Relaxed crystal structures

Cd2Mn3O8 (C2/m), relaxed in PBE+U:
{"group": "C2/m", "cell": {"a": 10.856, "b": 5.92, "c": 5.032, "beta": 108.52}, "sites": [["Cd", "4i", 0.719, 0, 0.6558], ["Mn", "2c", 0, 0, 0.5], ["Mn", "4g", 0, 0.2573, 0], ["O", "8j", 0.1036, 0.2216, 0.3861], ["O", "4i", 0.0966, 0, 0.899], ["O", "4i", 0.6032, 0, 0.9495]]}

Bi2Mn3O9 (P2/m), relaxed in r2SCAN+U:
{"group": "P2/m", "cell": {"a": 8.384, "b": 5.683, "c": 5.032, "beta": 112.39}, "sites": [["Bi", "2n", 0.3014, 0.5, 0.6564], ["Mn", "1c", 0, 0, 0.5], ["Mn", "2i", 0, 0.2549, 0], ["O", "4o", 0.1333, 0.2317, 0.4024], ["O", "2m", 0.1243, 0, 0.9024], ["O", "2n", 0.1346, 0.5, 0.9636], ["O", "1h", 0.5, 0.5, 0.5]]}
